Relaxed surfaces of Y3BiO7 (P-1)

Miller indices refer to the conventional cell with roughly a = 6.5 Å, b = 6.5 Å, c = 7.6 Å, alpha = 89.7°, beta = 73.1°, gamma = 81.3°. A slab's termination, or an adsorbate's site, needn't be the most stable one. Unless it was free, the lattice is the bulk crystal's, which may come from another functional.

A (012) slab (8 Bi, 56 O and 24 Y atoms), relaxed in r2SCAN:
88
Lattice="6.4872 0 0 -0.2563 15.0377 0 0 0 26.7111" pbc="T T F"
O 2.121 3.477 7.672
O 2.257 0.104 7.759
O 5.234 1.776 7.907
O 5.301 5.565 8.126
O 2.387 7.375 8.071
O 5.174 13.259 8.066
O 5.07 9.022 8.152
O 1.159 9.806 8.412
Bi 3.164 1.857 8.494
Y 3.169 5.27 8.587
Y 0.082 7.239 8.631
Bi 3.098 9.243 8.589
Y 6.076 11.377 8.811
Y 3.129 13.405 8.796
Y -0.168 14.997 8.777
Y 6.396 3.66 8.877
O 3.754 11.166 9.226
O 1.042 13.01 9.412
O 1.123 5.474 9.517
O 1.281 1.773 9.697
O 3.998 3.39 9.703
O 4.068 0.308 9.77
O 3.036 8.956 10.685
O 3.425 5.806 10.808
O 6.109 7.604 10.798
O 6.182 11.094 11.026
O 6.365 3.769 11.136
O 3.406 13.051 11.143
O 6.033 14.65 11.22
Y 4.048 10.943 11.611
Y 1.116 5.468 11.744
Y 1.074 12.974 11.654
Bi 4.158 7.44 11.777
Bi 4.038 14.949 11.791
Y 0.856 1.867 11.909
Y 4.322 3.859 11.872
Y 0.782 9.286 12.02
O 2.304 0.102 12.345
O 5.003 1.74 12.447
O 2.225 3.645 12.499
O 2.041 11.05 12.498
O 5.177 5.938 12.835
O 2.247 7.401 12.765
O 4.921 9.044 12.816
O 4.435 11.4 13.895
O 0.621 13.043 13.946
O 4.178 14.506 13.876
O 0.899 1.761 14.212
O 0.827 9.394 14.213
O 4.609 3.666 14.264
O 0.821 5.305 14.366
Y 2.086 11.158 14.691
Y 5.29 1.547 14.839
Y 2.269 3.539 14.802
Bi 5.317 5.495 14.92
Bi 5.197 13.003 14.934
Y 1.752 14.976 14.968
Y 1.795 7.47 15.057
Y 5.308 9.501 15.1
O 3.322 5.794 15.491
O 3.247 1.637 15.575
O 5.95 7.393 15.568
O 3.173 9.35 15.686
O 3.247 12.84 15.913
O 5.93 14.638 15.903
O -0.168 11.487 16.026
O 5.544 5.098 16.941
O 5.615 2.016 17.008
O 1.844 3.633 17.015
O 1.745 14.97 17.194
O 1.827 7.433 17.299
O 5.602 9.277 17.485
Y 3.216 1.746 17.834
Y 3.037 5.446 17.934
Y 6.227 7.039 17.915
Y 3.28 9.067 17.9
Y 6.443 0.136 18.124
Bi 6.258 11.201 18.122
Y 2.786 13.205 18.08
Bi -0.039 3.549 18.217
O 1.71 10.638 18.3
O 4.182 7.184 18.645
O 4.286 11.422 18.559
O 0.481 13.068 18.64
O 4.055 14.879 18.585
O 4.378 3.63 18.805
O 1.004 1.929 19.039
O 0.867 5.302 18.952

A (012) slab (8 Bi, 56 O and 24 Y atoms), relaxed in r2SCAN:
88
Lattice="6.4872 0 0 -0.2563 15.0377 0 0 0 28.9794" pbc="T T F"
O -0.176 14.87 8.78
O 6.364 3.947 8.851
O 6.227 7.343 8.863
O 0.081 11.316 9.1
O 3.237 1.899 9.186
O 3.054 9.435 9.292
O 2.781 12.83 9.288
Y 1.134 1.71 9.735
Y 0.926 9.249 9.679
Bi 0.757 13.232 9.707
Bi 0.567 5.643 9.764
Y 4.323 11.23 9.852
Y 4.03 14.997 9.994
Y 4.377 3.447 10.069
Y 4.196 7.73 10.082
O 5.582 1.786 10.637
O 1.866 7.083 10.579
O 5.276 13.196 10.638
O 1.766 14.913 10.587
O 1.972 4.229 10.663
O 5.416 9.369 10.67
O 5.283 5.597 10.819
O 1.026 12.716 11.844
O 1.256 9.549 11.912
O 3.921 11.197 12.064
O 1.44 1.868 12.206
O 4.119 7.654 12.278
O 3.998 15.018 12.281
O 4.068 3.427 12.358
Bi 2.061 3.736 12.804
Y 1.879 14.732 12.822
Y 5.632 1.696 12.868
Y 5.366 9.371 12.888
Bi 1.974 11.22 12.931
Y 2.098 7.705 13.044
Y 5.105 13.147 13.001
Y 5.064 5.706 13.09
O 0.089 4.019 13.352
O 2.77 5.576 13.542
O 0.001 7.442 13.61
O -0.154 14.871 13.649
O 0.036 11.132 13.88
O 2.759 12.83 13.931
O 2.897 9.697 14.082
O 2.273 3.332 14.897
O 2.41 0.199 15.049
O 5.133 1.896 15.1
O 5.066 13.195 15.33
O 5.168 5.587 15.369
O 2.399 7.453 15.437
O 5.08 9.01 15.627
Y 3.071 5.324 15.936
Y 0.105 7.323 15.89
Bi 3.195 1.808 16.048
Y -0.193 14.92 15.979
Y 6.291 3.658 16.092
Y 6.024 11.332 16.112
Bi 3.108 9.292 16.175
Y 3.034 13.334 16.157
O 1.102 9.601 16.622
O 1.05 5.374 16.701
O 0.915 13.048 16.699
O 3.729 11.16 16.773
O 1.248 1.831 16.915
O 4.143 0.313 17.135
O 3.913 3.479 17.067
O -0.114 7.431 18.16
O 6.24 3.659 18.309
O 3.197 8.799 18.317
O 6.074 11.243 18.343
O 6.124 14.871 18.341
O 3.303 5.946 18.4
O 3.147 13.153 18.392
Y 0.973 5.298 18.897
Y 0.792 9.581 18.91
Y 0.883 13.069 18.985
Y 0.846 1.798 19.128
Bi 4.602 7.385 19.216
Y 4.035 11.318 19.244
Y 4.243 3.78 19.301
Bi 4.156 14.834 19.273
O 2.389 0.198 19.692
O 2.115 3.593 19.688
O 1.932 11.129 19.793
O 5.088 1.713 19.879
O 5.43 5.686 20.117
O 5.292 9.082 20.129
O 5.088 13.196 20.199

A (1-12) slab (8 Bi, 56 O and 24 Y atoms), relaxed in r2SCAN:
88
Lattice="9.8512 0 0 1.5032 9.9711 0 0 0 26.6519" pbc="T T F"
O 6.599 7.195 7.658
O 9.078 9.658 7.71
O 4.356 0.6 7.758
O 3.396 4.861 8.026
O 7.003 3.348 8.059
O 2.923 8.292 8.148
O 10.266 5.969 8.294
Bi 7.155 9.094 8.436
Y 4.52 6.844 8.553
Bi 1.559 4.287 8.713
Y 10.617 8.228 8.688
Y 8.17 1.659 8.785
Y 4.991 3.104 8.819
Y 7.775 5.399 8.776
Y 2.291 0.217 8.915
O 2.631 2.494 9.137
O 9.553 3.488 9.158
O 5.68 5.161 9.434
O 9.803 0.308 9.451
O 6.163 0.964 9.692
O 8.358 7.867 9.668
O 5.417 8.721 9.678
O 1.731 4.528 10.765
O 3.977 6.774 10.782
O 10.878 7.77 10.869
O 7.914 5.349 11.024
O 2.145 0.407 11.112
O 8.199 2.084 11.122
O 5.134 3.034 11.162
Y 9.454 3.908 11.646
Y 9.855 0.268 11.712
Bi 6.375 1.296 11.728
Y 5.633 5.281 11.658
Bi 2.227 6.347 11.806
Y 2.907 2.421 11.87
Y 8.641 7.39 11.874
Y 4.875 8.721 11.871
O 9.104 9.619 12.319
O 4.541 0.642 12.39
O 0.792 2.258 12.463
O 6.405 7.285 12.529
O 3.439 5.02 12.808
O 10.296 5.875 12.76
O 2.814 8.071 12.873
O 6.575 1.698 13.779
O 5.951 4.75 13.844
O 8.945 3.895 13.892
O 2.984 2.485 14.123
O 8.598 7.512 14.189
O 0.285 0.15 14.333
O 4.849 9.128 14.262
Y 4.514 1.049 14.781
Y 0.748 2.379 14.778
Bi 7.163 3.422 14.846
Y 6.482 7.348 14.782
Bi 3.015 8.473 14.924
Y 9.386 9.501 14.94
Y 3.756 4.488 14.994
Y 9.786 5.862 15.006
O 4.256 6.736 15.49
O 1.19 7.686 15.53
O 7.244 9.363 15.539
O 1.476 4.421 15.628
O 8.363 2 15.783
O 5.413 2.995 15.87
O 7.659 5.242 15.887
O 3.972 1.048 16.974
O 1.031 1.902 16.984
O 3.226 8.806 16.96
O 3.71 4.608 17.218
O 9.437 9.461 17.201
O 9.687 6.282 17.494
O 6.759 7.276 17.515
Y 7.099 9.552 17.737
Y 4.398 6.665 17.833
Y 1.615 4.37 17.876
Bi 7.831 5.482 17.939
Y 11.071 8.11 17.867
Y 8.624 1.541 17.964
Y 4.87 2.925 18.099
Bi 2.235 0.676 18.216
O 8.975 3.8 18.358
O 6.467 1.477 18.504
O 5.993 4.908 18.626
O 2.387 6.422 18.593
O 0.311 0.111 18.942
O 5.034 9.169 18.894
O 2.79 2.575 18.993

A (100) slab (4 Bi, 28 O and 12 Y atoms), relaxed in r2SCAN with the first 19 atoms held:
44
Lattice="6.4972 0 0 0.0413 7.6431 0 0 0 27.4438" pbc="T T F"
Bi 0.981 1.88 11.645
Bi 1.002 5.702 11.645
Y 4.008 7.614 11.611
Y 4.492 3.789 11.679
O 2.977 2.125 12.081
O 3.021 5.475 12.11
O 0.302 3.782 12.25
O 0.842 6.042 13.663
O 0.881 1.614 13.781
O 4.235 7.64 13.8
O 4.296 3.75 13.867
Y 3.212 5.676 14.483
Y 3.166 1.913 14.568
Y 6.274 3.728 14.853
Y 6.27 7.608 14.938
O 5.144 1.891 15.554
O 2.062 4.027 15.64
O 5.246 5.644 15.62
O 2.143 7.242 15.758
O 3.293 1.846 7.724
O 3.309 5.739 7.74
O 6.516 7.599 8.021
Y 2.207 7.626 8.409
Y 2.571 3.789 8.464
Y 5.285 1.65 8.799
Y 5.299 5.922 8.807
O 4.508 3.782 9.432
O 4.145 7.621 9.48
O 1.115 2.286 9.572
O 1.157 5.281 9.598
O 1.694 7.614 11.028
O 5.472 1.609 11.218
O 5.483 5.953 11.184
O 2.867 1.856 16.884
O 6.366 3.639 17.247
O 6.332 0.054 17.27
Y 5.033 1.859 17.704
Bi 1.935 3.621 17.708
Bi 1.93 0.072 17.751
Y 5.409 5.67 17.768
O 3.895 3.956 18.292
O 1.248 5.652 18.31
O 3.932 7.412 18.351
O 1.162 1.844 18.822

A (120) slab (8 Bi, 56 O and 24 Y atoms), relaxed in r2SCAN:
88
Lattice="7.6432 0 0 3.7359 13.0804 0 0 0 26.4823" pbc="T T F"
O 3.768 13.049 7.696
O 7.497 13.027 7.673
O 9.462 9.801 7.766
O 6.718 6.947 8.02
O 2.511 3.602 8.106
O 5.563 9.813 8.145
O 5.574 3.329 8.157
Y 9.446 12.053 8.238
O 3.938 6.318 8.31
Y 5.635 12.056 8.473
Bi 5.801 5.287 8.595
Y 7.57 8.967 8.633
Y 3.613 8.954 8.66
Y 3.836 1.831 8.797
Y 7.591 1.849 8.805
Bi 2.052 5.424 8.799
O 7.775 4.527 9.124
O 9.326 7.429 9.285
O 1.903 0.941 9.513
O 5.736 0.857 9.551
O 3.388 11.077 9.649
O 7.825 11.094 9.599
O 5.563 5.307 10.651
O 2.189 5.188 10.807
O 7.693 2.178 11.004
O 3.989 8.694 10.957
O 7.168 8.801 10.968
O 3.787 2.256 11.096
O 5.633 11.623 11.202
Y 7.691 4.324 11.496
Bi 3.744 10.817 11.628
Bi 7.54 10.796 11.601
Y 1.913 1.044 11.696
Y 9.637 7.403 11.714
Y 5.755 1.235 11.79
Y 5.667 7.336 11.861
Y 3.843 4.223 12.051
O 9.465 9.968 12.075
O 7.87 12.742 12.273
O 7.648 6.334 12.428
O 11.138 12.809 12.403
O 3.8 6.347 12.596
O 5.993 3.53 12.801
O 1.691 3.603 12.871
O 4.001 10.361 13.611
O 7.342 10.434 13.681
O 9.535 7.617 13.886
O 2.197 1.155 14.079
O 5.687 7.63 14.055
O 5.464 1.222 14.21
O 3.87 3.996 14.408
Y 9.492 9.741 14.431
Y 7.668 6.628 14.621
Y 7.58 12.729 14.692
Y 3.698 6.561 14.768
Y 3.779 12.92 14.786
Bi 1.948 3.147 14.855
Bi 5.795 3.169 14.882
Y 5.643 9.64 14.986
O 7.701 2.341 15.281
O 9.548 11.708 15.386
O 6.167 5.163 15.515
O 1.703 5.27 15.525
O 5.641 11.786 15.478
O 3.503 8.776 15.676
O 7.771 8.657 15.832
O 2.304 2.887 16.833
O 3.863 0.027 16.931
O 5.51 2.87 16.883
O 3.788 13.023 16.969
O 4.009 6.535 17.197
O 5.56 9.437 17.358
Bi 3.64 8.54 17.683
Y 5.744 12.115 17.678
Y 9.499 12.133 17.685
Y 2.078 5.01 17.823
Y 5.764 4.997 17.849
Bi 7.534 8.677 17.887
Y 7.7 1.908 18.009
Y 3.889 1.911 18.245
O 9.397 7.646 18.173
O 7.772 4.151 18.337
O 7.761 10.635 18.325
O 3.181 10.362 18.377
O 6.617 7.017 18.462
O 3.873 4.163 18.716
O 1.924 0.915 18.786
O 5.838 0.937 18.809
